Relaxed crystal structures

Rb2Sr(SeO4)2 (R-3m), relaxed in r2SCAN:
{"group": "R-3m", "cell": {"a": 5.756, "c": 22.011}, "sites": [["Rb", "6c", 0, 0, 0.1985], ["Sr", "3a", 0, 0, 0], ["Se", "6c", 0, 0, 0.3974], ["O", "6c", 0, 0, 0.323], ["O", "18h", 0.1564, 0.8436, 0.5778]]}

Rb4Sr(O2)3 (P-6), relaxed in r2SCAN:
{"group": "P-6", "cell": {"a": 7.586, "c": 4.694}, "sites": [["Sr", "1a", 0, 0, 0], ["Rb", "1e", "2/3", "1/3", 0], ["Rb", "3k", 0.6037, 0.9561, 0.5], ["O", "6l", 0.3063, 1.008, 0.1621]]}

Rb4Sr(O2)3 (P3), relaxed in r2SCAN:
{"group": "P3", "cell": {"a": 7.516, "c": 4.242}, "sites": [["Sr", "1a", 0, 0, 0], ["Rb", "1c", "2/3", "1/3", 0.0025], ["Rb", "3d", 0.574, 0.927, 0.5332], ["O", "3d", 0.3001, 0.0741, 0.3269], ["O", "3d", 0.2955, 0.9386, 1.0634]]}

Rb2SrS4 (I-42d), relaxed in r2SCAN:
{"group": "I-42d", "cell": {"a": 10.232, "c": 8.421}, "sites": [["Sr", "4a", 0, 0, 0], ["Rb", "8d", 0.3622, 0.25, 0.125], ["S", "16e", 0.0562, 0.2072, 0.2398]]}

Rb2Sr(O2)2Ne (I-42d), relaxed in r2SCAN:
{"group": "I-42d", "cell": {"a": 9.074, "c": 6.886}, "sites": [["Sr", "4a", 0, 0, 0], ["Ne", "4b", 0, 0, 0.5], ["Rb", "8d", 0.3323, 0.25, 0.125], ["O", "16e", 0.0407, 0.2181, 0.2262]]}

Rb2Sr(O2)2 (Ibam), relaxed in r2SCAN:
{"group": "Ibam", "cell": {"a": 6.695, "b": 12.636, "c": 7.087}, "sites": [["Sr", "4a", 0, 0, 0.25], ["Rb", "8j", 0.1149, 0.3335, 0], ["O", "8j", 0.2156, 0.0992, 0], ["O", "8j", 0.0015, 0.1343, 0]]}

Rb2Sr(O2)2He (I-42d), relaxed in r2SCAN:
{"group": "I-42d", "cell": {"a": 8.956, "c": 6.865}, "sites": [["Sr", "4a", 0, 0, 0], ["He", "4b", 0, 0, 0.5], ["Rb", "8d", 0.3419, 0.25, 0.125], ["O", "16e", 0.0452, 0.2177, 0.2266]]}
